Relaxed structures from a DFT study of gaseous ZnMe(vinyl); name: methyl(vinyl)zinc

They can include metastable forms and fragments. An ion may have rearranged or come apart. Learned potentials proposed many of the starting structures.

The neutral form of ZnMe(vinyl) (3 C, 6 H and 1 Zn atoms, singlet), relaxed in ωB97X-D3(BJ):
10
pbc="F F F"
Zn -0.324 0.206 -0.383
C -0.174 1.363 -1.932
H -0.285 0.798 -2.862
H 0.801 1.86 -1.961
H -0.942 2.142 -1.922
C 0.612 -1.259 1.919
C -0.442 -0.942 1.163
H 1.614 -0.888 1.711
H 0.533 -1.906 2.792
H -1.393 -1.376 1.475

The cation of ZnMe(vinyl) (3 C, 6 H and 1 Zn atoms, charge +1, doublet), relaxed in ωB97X-D3(BJ):
10
pbc="F F F"
Zn -0.3 0.282 -0.351
C -0.168 1.336 -1.96
H -0.082 0.663 -2.814
H 0.715 1.974 -1.897
H -1.064 1.95 -2.056
C 0.642 -1.317 1.869
C -0.476 -0.756 1.434
H 1.606 -0.807 1.892
H 0.642 -2.366 2.183
H -1.515 -0.959 1.699
